Relaxed structures from a DFT study of an O vacancy in amorphous In-Ga-Zn oxide (In:Ga:Zn = 3:1:1)

They can include metastable forms and reference structures, such as a clean host or a free molecule. Learned potentials proposed many of the starting structures, and made any amorphous part.

A periodic cell (Ga14In42O97Zn14, charge +2), relaxed in HSE06:
167
Lattice="13.0672 0 0 0 13.0672 0 0 0 13.0672" pbc="T T T"
O 4.209 11.082 0.015
O 3.803 5.066 0.115
Ga 0.033 8.568 0.342
O 6.6 9.505 0.399
Ga 12.9 3.743 0.526
O 0.156 10.35 0.451
O 1.598 3.058 0.659
O 5.922 0.636 0.886
O 12.136 2.048 0.863
O 7.102 3.106 0.937
O 6.703 6.517 0.876
In 2.547 7.196 1.142
O 9.388 1.346 1.194
Zn 4.439 12.538 1.193
O 9.443 4.619 1.267
In 7.907 8.199 1.328
O 2.635 0.239 1.39
In 4.737 9.525 1.358
In 9.824 11.207 1.498
In 0.401 12.189 1.618
In 3.07 4.013 1.748
O 12.246 4.763 1.915
In 7.509 4.953 1.868
O 0.587 7.863 1.909
O 11.366 12.466 1.994
In 7.569 0.912 2.095
Ga 11.018 1.221 2.115
O 9.526 9.3 2.22
O 8.057 11.887 2.394
O 2.232 5.706 2.502
O 3.191 8.648 2.639
Ga 10.5 4.995 2.674
O 5.037 11.256 2.676
O 8.461 6.832 2.931
O 6.536 8.906 2.981
O 3.761 2.692 3.09
Zn 1.214 9.277 3.123
Ga 6.842 10.707 3.099
In 0.236 6.195 3.175
O 1.009 11.096 3.244
O 0.545 0.708 3.251
In 2.609 0.964 3.389
O 6.495 4.779 3.582
O 11.218 6.458 3.749
O 11.101 1.951 3.76
O 7.384 1.525 3.989
In 9.797 8.092 3.965
O 9.623 4.365 4.193
In 6.78 6.853 4.281
In 13.056 2.448 4.437
O 0.337 4.554 4.518
O 0.935 7.837 4.518
Zn 0.249 12.189 4.596
In 4.407 11.213 4.681
In 3.036 7.89 4.776
O 3.669 0.006 4.918
Zn 4.055 3.042 4.945
In 7.479 3.524 4.931
O 4.833 6.997 4.913
O 6.551 11.173 4.914
O 11.092 9.25 5.076
Zn 7.177 0.072 5.195
O 1.895 1.99 5.243
In 11.119 4.998 5.5
O 11.69 12.703 5.482
O 8.054 8.042 5.576
O 3.279 9.802 5.564
In 10.312 1.367 5.694
O 9.03 12.69 5.794
O 5.706 2.777 5.928
In 10.399 11.041 5.86
Zn 12.616 8.251 5.968
O 11.816 3.062 6.091
O 6.882 5.479 6.086
O 3.312 4.275 6.196
In 1.338 5.138 6.247
Zn 7.133 9.683 6.228
O 8.69 2.565 6.333
O 1.091 11.952 6.377
In 4.768 5.837 6.632
O 12.535 6.242 6.551
O 2.596 6.777 6.646
In 2.447 0.549 6.709
O 6.392 0.113 7.09
O 9.886 5.509 7.24
O 8.736 10.356 7.176
In 2.266 10.385 7.309
Ga 5.731 1.826 7.437
In 7.945 6.631 7.393
O 0.658 9.06 7.47
O 5.738 10.119 7.529
Zn 8.254 12.275 7.546
Zn 9.259 3.742 7.648
In 12.508 12.675 7.575
O 11.295 11.042 7.72
O 11.083 1.153 7.797
O 3.808 1.875 7.945
Zn 12.503 2.63 7.859
O 3.315 12.057 7.905
Zn 5.209 11.905 8.018
O 0.837 1.162 8.069
Ga 3.209 3.703 8.087
O 1.369 4.013 8.064
O 5.594 7.26 8.131
O 11.093 8.286 8.118
Zn 1.707 7.479 8.243
O 4.67 4.76 8.435
In 11.58 6.249 8.444
Ga 9.538 9.267 8.441
Ga 4.963 8.907 8.643
O 3.096 8.814 8.757
O 8.423 7.913 8.937
In 12.371 9.783 8.922
O 7.399 5.375 9.121
O 6.142 2.058 9.245
O 11.891 4.005 9.208
Zn 9.982 1.178 9.344
O 8.617 12.843 9.288
O 9.26 3.022 9.401
O 0.446 6.518 9.463
Ga 5.536 6.016 9.603
O 0.207 11.765 9.598
Zn 1.152 0.427 9.838
O 9.983 10.122 10.027
O 5.171 12.666 9.978
In 4.143 1.528 10.07
In 0.746 3.892 10.148
O 2.895 3.45 10.182
In 7.302 3.555 10.201
O 10.669 6.075 10.395
O 5.091 9.627 10.402
In 7.054 0.163 10.533
Ga 10.416 4.143 10.488
O 3.884 6.395 10.703
In 8.485 6.591 10.69
O 10.566 0.15 10.916
O 6.472 7.289 10.907
O 12.498 9.214 10.899
Ga 9.519 11.689 10.925
O 2.76 0.237 11
O 0.55 1.937 11.031
O 5.691 4.63 11.135
In 3.026 8.283 11.062
O 2.284 10.193 11.059
In 3.943 11.378 11.101
O 7.701 11.409 11.332
In 12.701 6.664 11.377
Ga 3.907 4.27 11.49
O 8.691 4.59 11.48
In 6.928 9.425 11.459
In 0.472 11.006 11.56
O 7.355 1.875 11.671
O 10.787 2.963 11.838
In 10.536 9.067 11.814
In 11.894 1.18 12.029
O 0.088 4.715 11.992
O 4.331 2.375 12.116
O 8.684 8.205 12.112
O 1.366 7.604 12.387
In 5.352 6.475 12.47
O 10.221 10.96 12.581
In 2.009 1.281 12.702
O 0.385 12.872 12.674
Ga 5.965 2.144 12.935
O 11.614 7.64 12.882
In 9.06 3.043 12.996
O 4.035 8.038 13.034

A periodic cell (Ga14In42O97Zn14, charge +2), relaxed in r2SCAN:
167
Lattice="13.0672 0 0 0 13.0672 0 0 0 13.0672" pbc="T T T"
O 4.139 11.091 0.049
O 3.589 5.409 0.078
Ga 5.301 1.99 0.23
Ga 0.027 8.651 0.294
Ga 12.485 3.788 0.43
O 0.242 10.416 0.351
O 6.578 9.43 0.458
O 6.84 2.819 0.824
O 1.138 3.051 0.834
O 11.95 1.921 0.961
O 6.578 6.449 1.007
In 2.499 7.195 1.017
O 9.205 1.13 1.197
In 7.945 8.103 1.319
In 4.695 9.497 1.362
Zn 4.216 12.389 1.355
O 2.331 0.244 1.472
In 2.796 4.059 1.521
O 9.111 4.276 1.463
In 9.695 11.254 1.492
In 0.345 12.143 1.514
O 5.273 0.849 1.709
In 7.118 4.652 1.771
O 11.877 4.887 1.828
O 0.518 7.986 1.886
In 7.345 0.898 2.137
Ga 10.801 1.118 2.135
O 11.351 12.397 2.109
O 9.499 9.314 2.231
O 2.082 5.763 2.446
O 7.88 11.861 2.364
O 3.14 8.608 2.537
Ga 10.117 5.21 2.69
O 4.937 11.114 2.817
O 8.633 6.68 2.861
In 0.09 6.24 3.024
O 3.632 3.034 3.089
O 6.653 8.777 3.057
Zn 1.207 9.352 3.143
Ga 6.764 10.618 3.153
O 0.982 11.219 3.243
In 2.926 1.133 3.256
O 6.351 4.586 3.654
O 11.048 1.848 3.773
O 11.168 6.51 3.831
O 7.583 1.534 4.039
In 9.804 8.171 3.998
In 6.847 6.812 4.226
In 12.88 2.62 4.299
O 9.569 4.395 4.305
O 0.317 4.61 4.428
O 1.214 1.144 4.523
O 0.94 7.826 4.458
Zn 4.669 3.567 4.593
In 3.067 7.799 4.589
Zn 0.393 12.255 4.699
O 4.844 6.84 4.771
O 3.815 0.25 4.867
In 7.694 3.515 4.997
O 6.612 11.164 4.958
In 4.447 11.328 4.968
O 11.205 9.276 5.07
Zn 7.306 0.049 5.188
O 3.232 9.72 5.348
In 11.13 5.085 5.511
O 8.16 8.018 5.512
O 11.803 12.732 5.535
In 10.383 1.346 5.796
O 9.13 12.667 5.842
O 5.871 2.877 5.947
Zn 12.694 8.229 5.913
In 10.507 11.042 5.878
O 3.329 4.14 6.007
O 6.945 5.519 6.029
O 11.837 3.122 6.095
In 1.399 5.155 6.147
Zn 7.258 9.642 6.184
O 8.783 2.525 6.489
O 1.17 11.873 6.484
In 2.555 0.476 6.609
In 4.778 5.852 6.605
O 12.615 6.252 6.552
O 2.687 6.753 6.59
O 6.535 0.134 7.033
O 3.754 11.828 7.109
In 2.381 10.235 7.188
O 8.813 10.337 7.168
O 9.927 5.556 7.269
Ga 5.836 1.824 7.397
In 7.955 6.601 7.432
O 0.727 8.97 7.441
O 5.902 9.992 7.514
Zn 8.351 12.259 7.605
In 12.575 12.707 7.63
Zn 9.42 3.764 7.713
O 11.316 11.077 7.786
O 0.99 1.216 7.932
O 11.174 1.209 7.892
O 3.868 1.794 7.854
Zn 12.578 2.692 7.867
Ga 3.265 3.606 7.895
O 1.444 4.006 7.992
Zn 5.479 11.809 7.968
O 5.656 7.189 8.127
Zn 1.805 7.405 8.224
O 11.137 8.3 8.155
O 4.654 4.71 8.359
In 11.649 6.26 8.451
Ga 9.573 9.264 8.47
O 3.194 8.783 8.676
Ga 5.082 8.859 8.666
In 12.478 9.787 8.861
O 8.451 7.896 8.954
O 6.194 2.083 9.217
O 11.968 4.084 9.216
O 7.389 5.317 9.164
Zn 9.925 1.22 9.385
O 8.584 12.838 9.363
O 9.437 3.119 9.471
O 0.558 6.492 9.452
O 0.329 11.864 9.509
Ga 5.539 5.914 9.599
O 5.155 12.549 9.703
Zn 1.187 0.588 9.795
In 4.235 1.52 10.056
In 0.837 4.021 10.131
O 9.839 10.141 10.073
O 2.962 3.389 10.248
In 7.384 3.51 10.302
O 10.729 6.15 10.417
O 5.114 9.608 10.416
Ga 10.508 4.231 10.591
O 3.879 6.394 10.614
In 6.962 0.244 10.667
In 8.508 6.597 10.716
O 10.647 0.145 10.864
O 6.492 7.278 10.908
O 12.506 9.314 10.863
O 2.363 10.307 10.911
Ga 9.445 11.77 10.921
O 2.738 0.327 10.982
O 0.496 2.029 10.979
In 3.09 8.377 10.989
In 4.028 11.513 11.122
O 5.627 4.563 11.213
In 12.734 6.743 11.352
O 7.645 11.459 11.45
O 8.038 1.861 11.458
Ga 3.789 4.426 11.533
In 6.949 9.455 11.498
In 0.55 11.101 11.46
O 8.762 4.655 11.562
O 5.335 0.97 11.807
In 10.524 9.146 11.809
In 11.868 1.21 12.039
O 0.182 4.834 12.003
O 11.012 3.236 12.098
O 8.684 8.202 12.191
O 1.366 7.736 12.31
In 5.344 6.551 12.465
O 10.204 11.043 12.593
O 0.371 12.933 12.608
In 1.915 1.457 12.69
O 3.683 2.814 12.928
O 11.605 7.716 12.857
O 4.029 8.136 12.938
In 9.004 2.886 12.976

A periodic cell (Ga14In42O97Zn14, charge +2), relaxed in HSE06:
167
Lattice="13.0672 0 0 0 13.0672 0 0 0 13.0672" pbc="T T T"
O 4.166 11.117 0.043
O 3.592 5.401 0.081
Ga 5.341 2.003 0.226
Ga 0.036 8.644 0.267
O 0.249 10.408 0.335
Ga 12.49 3.78 0.425
O 6.565 9.421 0.478
O 6.85 2.863 0.828
O 1.153 3.048 0.804
O 11.962 1.917 0.958
O 6.578 6.447 0.981
In 2.492 7.19 1.01
O 9.205 1.177 1.205
In 7.926 8.095 1.335
In 4.671 9.515 1.341
O 9.114 4.318 1.441
Zn 4.22 12.406 1.369
O 2.344 0.249 1.476
In 2.793 4.053 1.522
In 9.702 11.214 1.51
In 0.332 12.125 1.497
O 5.348 0.828 1.661
In 7.131 4.68 1.78
O 11.889 4.871 1.835
O 0.509 7.975 1.864
In 7.374 0.883 2.14
Ga 10.803 1.115 2.123
O 11.338 12.393 2.074
O 9.501 9.285 2.233
O 2.058 5.753 2.408
O 7.901 11.844 2.376
O 3.135 8.605 2.524
Ga 10.119 5.209 2.69
O 4.936 11.104 2.812
O 8.613 6.677 2.877
In 0.087 6.239 3.018
O 3.626 3.021 3.082
O 6.678 8.777 3.078
Zn 1.201 9.347 3.114
Ga 6.76 10.613 3.153
O 0.938 11.216 3.226
In 2.855 1.157 3.265
O 6.374 4.587 3.66
O 11.042 1.818 3.775
O 11.163 6.507 3.823
O 7.573 1.517 4.037
In 9.788 8.163 4.004
In 12.835 2.655 4.286
O 9.575 4.392 4.299
In 6.847 6.819 4.254
O 0.329 4.617 4.432
O 0.951 7.825 4.439
O 1.139 1.167 4.459
Zn 4.678 3.579 4.583
In 3.072 7.815 4.58
Zn 0.391 12.276 4.692
O 4.837 6.847 4.776
O 3.733 0.229 4.852
In 4.438 11.34 4.948
In 7.701 3.493 4.983
O 6.588 11.162 4.956
O 11.178 9.267 5.08
Zn 7.324 0.037 5.203
O 3.245 9.726 5.337
In 11.114 5.096 5.514
O 8.162 8.017 5.518
O 11.796 12.706 5.552
In 10.392 1.316 5.796
O 5.882 2.869 5.939
Zn 12.7 8.226 5.893
In 10.513 11.024 5.912
O 9.141 12.647 5.86
O 3.331 4.162 5.991
O 6.925 5.534 6.042
O 11.823 3.135 6.089
In 1.392 5.163 6.153
Zn 7.26 9.644 6.2
O 8.811 2.52 6.457
O 12.601 6.248 6.548
O 1.183 11.882 6.476
In 2.571 0.452 6.641
In 4.765 5.886 6.617
O 2.67 6.759 6.579
O 6.541 0.135 7.044
O 3.763 11.817 7.096
In 2.385 10.234 7.162
O 8.825 10.327 7.187
O 9.929 5.537 7.273
Ga 5.849 1.827 7.395
O 0.722 8.995 7.425
In 7.952 6.563 7.452
O 5.926 9.996 7.553
Zn 8.36 12.25 7.625
In 12.591 12.701 7.63
Zn 9.468 3.723 7.705
O 3.873 1.8 7.848
O 11.336 11.082 7.803
O 1.005 1.204 7.925
O 11.188 1.199 7.89
Zn 12.584 2.689 7.851
Ga 3.273 3.61 7.852
O 1.459 4.006 7.99
Zn 5.476 11.814 7.978
O 5.636 7.198 8.143
Zn 1.804 7.433 8.218
O 11.135 8.301 8.179
O 4.621 4.736 8.355
In 11.646 6.264 8.451
Ga 9.563 9.244 8.489
O 3.191 8.821 8.664
Ga 5.079 8.868 8.683
O 8.468 7.854 8.95
In 12.48 9.776 8.857
O 6.191 2.104 9.206
O 11.99 4.073 9.219
O 7.36 5.319 9.18
Zn 9.944 1.206 9.399
O 0.532 6.535 9.438
O 8.582 12.842 9.382
O 9.448 3.113 9.472
O 0.348 11.872 9.508
Ga 5.516 5.921 9.607
O 5.155 12.558 9.718
Zn 1.196 0.583 9.801
In 4.245 1.53 10.049
In 0.843 3.983 10.136
O 9.803 10.132 10.087
O 2.955 3.382 10.289
In 7.386 3.516 10.296
O 10.734 6.133 10.408
O 5.116 9.612 10.435
Ga 10.514 4.226 10.59
O 3.896 6.445 10.623
In 6.967 0.254 10.679
In 8.498 6.598 10.732
O 10.634 0.141 10.903
O 6.502 7.292 10.928
O 12.491 9.367 10.857
O 2.376 10.312 10.94
Ga 9.432 11.763 10.94
O 2.757 0.343 10.987
O 0.493 2.011 10.986
In 3.102 8.391 11.001
In 4.033 11.518 11.123
O 5.617 4.572 11.21
In 12.74 6.714 11.341
O 8.027 1.884 11.461
O 8.766 4.659 11.544
In 6.945 9.458 11.527
In 0.558 11.103 11.45
O 7.627 11.463 11.45
Ga 3.807 4.367 11.585
O 5.353 1.025 11.78
In 10.518 9.146 11.804
In 11.874 1.207 12.047
O 0.178 4.816 11.984
O 11.007 3.229 12.102
O 8.685 8.205 12.198
O 1.366 7.725 12.296
In 5.331 6.556 12.454
O 10.169 11.017 12.609
O 0.38 12.927 12.611
In 1.926 1.447 12.692
O 11.62 7.718 12.81
O 3.704 2.807 12.954
In 8.992 2.912 12.974
O 4.017 8.132 12.952

A periodic cell (Ga14In42O97Zn14, charge +2), relaxed in r2SCAN:
167
Lattice="13.0672 0 0 0 13.0672 0 0 0 13.0672" pbc="T T T"
Ga 5.547 2.084 0.147
O 3.654 5.357 0.113
Ga 0.036 8.587 0.311
Ga 12.647 3.7 0.406
O 0.279 10.35 0.453
O 1.314 3.035 0.736
O 6.698 6.558 0.745
O 7.04 2.957 0.811
O 12.048 1.914 0.932
In 2.52 7.068 1.034
O 5.73 0.65 1.235
O 9.415 1.246 1.228
In 8.07 8.103 1.179
Zn 4.267 12.514 1.225
O 9.31 4.48 1.336
In 4.474 9.585 1.315
O 2.501 0.178 1.427
In 9.808 11.244 1.505
In 2.94 3.927 1.655
In 7.324 4.859 1.652
In 0.418 12.183 1.656
O 0.532 7.774 1.845
O 12.068 4.728 1.86
O 6.504 9.284 1.924
In 7.564 1.01 2.085
O 11.377 12.379 2.148
Ga 10.999 1.131 2.227
O 9.541 9.29 2.182
O 8.02 11.975 2.306
O 2.188 5.646 2.526
O 3.1 8.561 2.566
Ga 10.373 4.932 2.717
O 4.821 11.243 2.713
Ga 6.691 10.864 2.826
O 8.404 6.857 2.886
O 3.696 2.684 3.103
In 0.173 6.086 3.105
Zn 1.102 9.2 3.079
O 0.479 0.645 3.333
O 0.939 11.015 3.298
In 2.543 0.98 3.442
O 6.466 4.685 3.472
O 11.13 6.396 3.766
O 10.992 1.914 3.862
O 7.64 1.485 4.047
In 9.788 8.089 3.958
O 9.511 4.336 4.294
In 6.848 6.623 4.301
O 0.898 7.733 4.448
In 12.952 2.375 4.53
O 0.183 4.503 4.553
In 3.022 7.854 4.677
O 6.589 11.07 4.704
Zn 0.236 12.134 4.669
In 4.404 11.241 4.799
Zn 4.126 2.99 4.924
In 7.534 3.495 4.851
O 4.918 7.08 4.851
O 3.636 0.039 4.966
O 11.108 9.213 5.092
Zn 7.289 12.967 5.062
O 1.797 2.023 5.297
O 8.034 8.038 5.485
O 3.193 9.777 5.481
In 11.086 4.99 5.556
O 11.703 12.692 5.611
In 10.223 1.361 5.839
O 5.774 2.759 5.836
O 9.065 12.649 5.836
Zn 12.652 8.186 5.874
In 10.447 11.015 5.899
O 3.347 4.254 6.133
O 6.931 5.439 6.093
Zn 7.137 9.684 6.111
O 11.665 3.028 6.2
In 1.353 5.073 6.212
O 2.642 6.762 6.55
O 1.045 11.988 6.463
O 8.38 2.542 6.642
In 4.758 5.849 6.564
O 12.555 6.229 6.556
In 2.397 0.616 6.772
O 6.574 0.047 6.943
O 8.701 10.324 7.13
Ga 6.577 1.909 7.219
O 9.826 5.617 7.241
O 5.633 10.144 7.249
O 0.692 9.038 7.313
In 2.274 10.433 7.265
In 7.877 6.77 7.414
Zn 8.296 12.238 7.628
In 12.432 12.649 7.732
Zn 8.863 4.024 7.802
O 3.374 12.077 7.849
O 10.913 1.073 7.911
O 11.183 10.934 7.891
Zn 5.284 11.983 7.892
O 3.642 1.899 7.96
Zn 12.249 2.576 8.014
Ga 3.292 3.7 8.049
O 5.68 7.278 8.039
O 0.702 1.235 8.143
Zn 1.757 7.47 8.123
O 1.523 4.233 8.172
O 11.077 8.273 8.203
O 4.719 4.795 8.384
In 11.6 6.241 8.442
Ga 9.627 9.37 8.426
Ga 4.968 8.939 8.475
O 3.109 8.853 8.68
In 12.541 9.662 8.87
O 6.378 2.13 9.01
O 8.351 8.082 9.003
O 7.488 5.296 9.087
O 12.009 4.088 9.263
O 9.415 3.165 9.406
O 0.393 6.889 9.404
O 8.566 12.747 9.409
Zn 9.779 1.25 9.511
O 0.395 11.716 9.49
Ga 5.557 5.986 9.562
Zn 1.299 0.446 9.826
O 5.325 12.577 9.778
In 4.334 1.466 9.855
In 0.882 3.803 10.176
O 5.312 9.679 10.178
O 9.54 10.07 10.16
O 3.019 3.363 10.343
In 7.322 3.404 10.405
O 10.672 6.105 10.416
Ga 10.515 4.17 10.547
O 3.944 6.546 10.567
In 8.52 6.496 10.699
In 7.325 9.412 10.748
O 10.754 0.067 10.798
In 7.037 0.198 10.8
O 6.558 7.256 10.811
In 2.959 8.316 10.949
O 12.43 9.394 10.9
O 2.899 0.287 11.008
O 0.57 1.892 11.049
In 4.104 11.404 11.001
Ga 9.478 11.784 10.981
O 2.396 10.27 11.084
O 5.648 4.626 11.196
In 12.726 6.661 11.342
O 8.342 1.742 11.416
O 5.665 1.677 11.456
In 0.535 11.074 11.539
O 8.722 4.584 11.576
O 7.677 11.399 11.576
Ga 3.9 4.184 11.707
In 10.533 9.138 11.834
O 11.086 3.19 12.031
O 0.236 4.779 11.963
In 11.905 1.124 12.064
O 8.623 8.271 12.172
In 5.293 6.594 12.345
O 1.354 7.656 12.312
O 10.294 11.046 12.595
In 2.018 1.359 12.708
O 0.414 12.863 12.68
O 11.598 7.671 12.832
O 4.006 8.158 12.943
In 9.156 2.906 12.979
O 4.545 11.14 12.995
O 3.844 2.76 13.057

A periodic cell (Ga14In42O97Zn14, charge +2), relaxed in HSE06:
167
Lattice="13.0672 0 0 0 13.0672 0 0 0 13.0672" pbc="T T T"
O 3.854 2.764 0.001
Ga 5.557 2.085 0.145
O 3.655 5.359 0.104
Ga 0.048 8.59 0.293
Ga 12.642 3.701 0.4
O 0.284 10.351 0.434
O 1.314 3.038 0.701
O 7.028 2.978 0.815
O 6.695 6.551 0.751
O 12.049 1.918 0.927
In 2.519 7.068 1.027
O 5.739 0.664 1.248
O 9.407 1.302 1.246
In 8.06 8.098 1.193
Zn 4.276 12.523 1.23
O 9.297 4.506 1.338
In 4.479 9.58 1.317
O 2.506 0.195 1.422
In 9.809 11.219 1.526
In 2.924 3.928 1.632
In 0.412 12.186 1.645
In 7.315 4.863 1.664
O 0.532 7.772 1.827
O 12.067 4.724 1.861
O 6.507 9.304 1.897
In 7.57 1.004 2.082
O 11.366 12.386 2.108
Ga 10.997 1.136 2.218
O 9.528 9.281 2.203
O 8.026 11.971 2.304
O 2.16 5.638 2.482
O 3.108 8.552 2.562
Ga 10.374 4.93 2.713
O 4.824 11.234 2.705
Ga 6.692 10.867 2.824
O 8.375 6.88 2.911
O 3.654 2.718 3.11
In 0.171 6.088 3.097
Zn 1.116 9.197 3.058
O 0.479 0.653 3.317
O 0.912 11.011 3.272
In 2.528 1.007 3.428
O 6.502 4.676 3.492
O 11.125 6.395 3.76
O 11.007 1.884 3.87
O 7.627 1.474 4.036
In 9.777 8.081 3.97
O 9.531 4.325 4.292
In 6.845 6.606 4.333
O 0.914 7.733 4.435
In 12.95 2.384 4.526
O 0.192 4.511 4.558
In 3.031 7.857 4.678
O 6.569 11.068 4.7
Zn 0.246 12.143 4.654
In 7.553 3.469 4.848
O 4.903 7.043 4.849
In 4.389 11.262 4.768
O 3.618 0.046 4.923
Zn 4.159 3.018 4.913
O 11.089 9.201 5.103
Zn 7.308 12.96 5.074
O 1.768 2.004 5.295
O 8.026 8.021 5.504
O 3.228 9.776 5.469
In 11.095 4.988 5.551
O 11.707 12.666 5.61
In 10.253 1.329 5.839
O 5.795 2.746 5.837
O 9.086 12.634 5.838
Zn 12.666 8.184 5.866
In 10.461 10.998 5.923
O 3.346 4.255 6.137
O 6.915 5.436 6.112
Zn 7.144 9.681 6.123
O 11.662 3.027 6.189
In 1.353 5.074 6.22
O 1.057 11.982 6.449
O 2.627 6.76 6.544
O 8.396 2.526 6.632
In 4.744 5.858 6.583
O 12.547 6.225 6.557
In 2.403 0.614 6.753
O 6.596 0.048 6.954
O 8.722 10.315 7.141
Ga 6.593 1.905 7.227
O 9.836 5.604 7.238
In 2.289 10.428 7.238
O 0.693 9.057 7.321
O 5.675 10.13 7.301
In 7.871 6.736 7.428
Zn 8.314 12.229 7.633
In 12.458 12.645 7.713
Zn 8.933 3.985 7.788
O 3.398 12.07 7.76
O 10.939 1.065 7.903
O 11.205 10.956 7.895
Zn 5.299 11.971 7.894
O 3.621 1.895 7.978
Zn 12.273 2.576 7.997
Ga 3.285 3.696 8.043
O 0.713 1.22 8.126
O 5.675 7.272 8.055
Zn 1.761 7.49 8.129
O 1.517 4.222 8.168
O 11.079 8.285 8.226
O 4.687 4.812 8.393
In 11.599 6.254 8.44
Ga 9.605 9.342 8.445
Ga 4.979 8.935 8.505
O 3.118 8.869 8.676
In 12.536 9.681 8.866
O 6.378 2.134 9.016
O 8.357 8.042 9.001
O 7.472 5.296 9.106
O 12.015 4.079 9.264
O 9.425 3.153 9.416
O 0.383 6.886 9.401
O 8.565 12.759 9.415
Zn 9.804 1.235 9.5
O 0.395 11.729 9.499
Ga 5.556 5.987 9.57
Zn 1.286 0.453 9.827
O 5.305 12.576 9.778
In 4.319 1.462 9.859
In 0.878 3.799 10.18
O 5.318 9.674 10.21
O 9.503 10.064 10.168
O 3.002 3.37 10.362
In 7.333 3.425 10.387
O 10.672 6.099 10.401
Ga 10.523 4.171 10.548
O 3.968 6.585 10.573
In 8.521 6.498 10.698
In 7.026 0.224 10.771
O 6.573 7.26 10.836
In 7.318 9.415 10.794
O 10.705 0.084 10.859
O 12.415 9.438 10.888
O 2.889 0.292 11.011
O 0.556 1.893 11.046
In 2.985 8.336 10.97
In 4.118 11.412 11.023
Ga 9.447 11.783 11
O 2.414 10.278 11.082
O 5.642 4.624 11.194
In 12.735 6.658 11.331
O 8.278 1.782 11.438
O 5.618 1.63 11.467
In 0.556 11.076 11.532
O 8.733 4.596 11.562
O 7.643 11.422 11.556
Ga 3.907 4.169 11.717
In 10.531 9.146 11.825
O 0.214 4.779 11.948
O 11.072 3.188 12.037
In 11.908 1.13 12.07
O 8.628 8.276 12.192
In 5.297 6.587 12.348
O 1.364 7.66 12.3
O 10.234 11.02 12.611
In 2.014 1.354 12.703
O 0.413 12.862 12.676
O 11.617 7.686 12.793
In 9.138 2.931 12.976
O 4.014 8.147 12.96
O 4.517 11.134 13.009
